Relaxed surfaces of ZnMgAs2Cs2 (P-4m2)

Miller indices refer to the conventional cell with roughly a = 4.5 Å, c = 8.8 Å. A slab's termination, or an adsorbate's site, needn't be the most stable one. Unless it was free, the lattice is the bulk crystal's, which may come from another functional.

A (100) slab (8 As, 8 Cs, 4 Mg and 4 Zn atoms), relaxed in r2SCAN+rVV10 with the first 12 atoms held:
24
Lattice="4.4723 0 0 0 8.6145 0 0 0 32.033" pbc="T T F"
Mg 2.236 0 12.662
Cs 0 3.056 12.662
As 0 7.177 12.662
Zn 0 0 14.898
As 2.236 1.438 14.898
Cs 2.236 5.558 14.898
Mg 2.236 0 17.135
Cs 0 3.056 17.135
As 0 7.177 17.135
Zn 0 0 19.371
As 2.236 1.438 19.371
Cs 2.236 5.558 19.371
Cs 0 2.963 7.895
As 0 7.075 8.304
Mg 2.236 8.237 8.463
As 2.236 1.471 10.338
Zn 0 8.537 10.432
Cs 2.236 5.389 10.515
As 0 7.104 21.631
Mg 2.236 8.608 21.585
Cs 0 3.208 21.696
Zn 0 0.308 23.46
As 2.236 1.319 23.933
Cs 2.236 6.059 24.381

A (100) slab (16 As, 16 Cs, 8 Mg and 8 Zn atoms), relaxed in r2SCAN+rVV10:
48
Lattice="4.4723 0 0 0 17.229 0 0 0 34.2692" pbc="T T F"
Cs 2.236 6.254 7.645
As 2.236 9.773 8.036
Zn 0 8.846 8.643
Cs 0 12.261 9.423
Cs 0 2.807 10.278
As 0 7.003 10.411
Mg 2.236 8.592 10.47
As 0 15.836 10.539
Mg 2.236 16.93 10.777
As 2.236 1.522 12.646
As 2.236 10.057 12.624
Cs 2.236 5.512 12.678
Zn 0 8.641 12.652
Cs 2.236 13.952 12.678
Zn 0 17.17 12.742
Mg 2.236 0.005 14.9
Cs 0 3.083 14.937
As 0 7.18 14.893
Mg 2.236 8.614 14.872
Cs 0 11.633 14.876
As 0 15.796 14.927
As 2.236 1.437 17.136
Cs 2.236 5.564 17.129
Zn 0 8.608 17.111
As 2.236 10.052 17.133
Cs 2.236 14.178 17.14
Zn 0 17.222 17.158
As 0 7.181 19.342
Cs 0 11.697 19.332
Mg 2.236 -0.001 19.397
Cs 0 3.019 19.393
Mg 2.236 8.619 19.37
As 0 15.794 19.376
Zn 0 8.555 21.527
Zn 0 0.027 21.617
As 2.236 1.442 21.646
Cs 2.236 5.338 21.592
As 2.236 10.136 21.623
Cs 2.236 14.126 21.591
Mg 2.236 8.316 23.492
As 0 7.221 23.73
Mg 2.236 17.207 23.799
As 0 15.617 23.858
Cs 0 11.422 23.991
Cs 0 3.646 24.846
Zn 0 0.232 25.626
As 2.236 1.159 26.233
Cs 2.236 14.869 26.624

A (100) slab (12 As, 12 Cs, 6 Mg and 6 Zn atoms), relaxed in r2SCAN+rVV10 with the first 12 atoms held:
36
Lattice="4.4723 0 0 0 8.6145 0 0 0 40.9776" pbc="T T F"
Mg 2.236 0 17.135
Cs 0 3.056 17.135
As 0 7.177 17.135
Zn 0 0 19.371
As 2.236 1.438 19.371
Cs 2.236 5.558 19.371
Mg 2.236 0 21.607
Cs 0 3.056 21.607
As 0 7.177 21.607
Zn 0 0 23.843
As 2.236 1.438 23.843
Cs 2.236 5.558 23.843
Cs 0 2.949 7.899
As 0 6.988 8.337
Mg 2.236 8.162 8.46
As 2.236 1.425 10.304
Zn 0 8.488 10.433
Cs 2.236 5.353 10.572
Cs 0 2.986 12.649
Mg 2.236 8.608 12.628
As 0 7.185 12.713
As 2.236 1.439 14.881
Cs 2.236 5.548 14.907
Zn 0 8.606 14.908
Cs 0 3.047 26.087
As 0 7.172 26.077
Mg 2.236 8.611 26.08
As 2.236 1.429 28.322
Cs 2.236 5.525 28.299
Zn 0 8.609 28.305
Mg 2.236 8.584 30.525
Cs 0 3.187 30.649
As 0 7.082 30.557
Zn 0 0.277 32.4
As 2.236 1.286 32.88
Cs 2.236 6.03 33.311
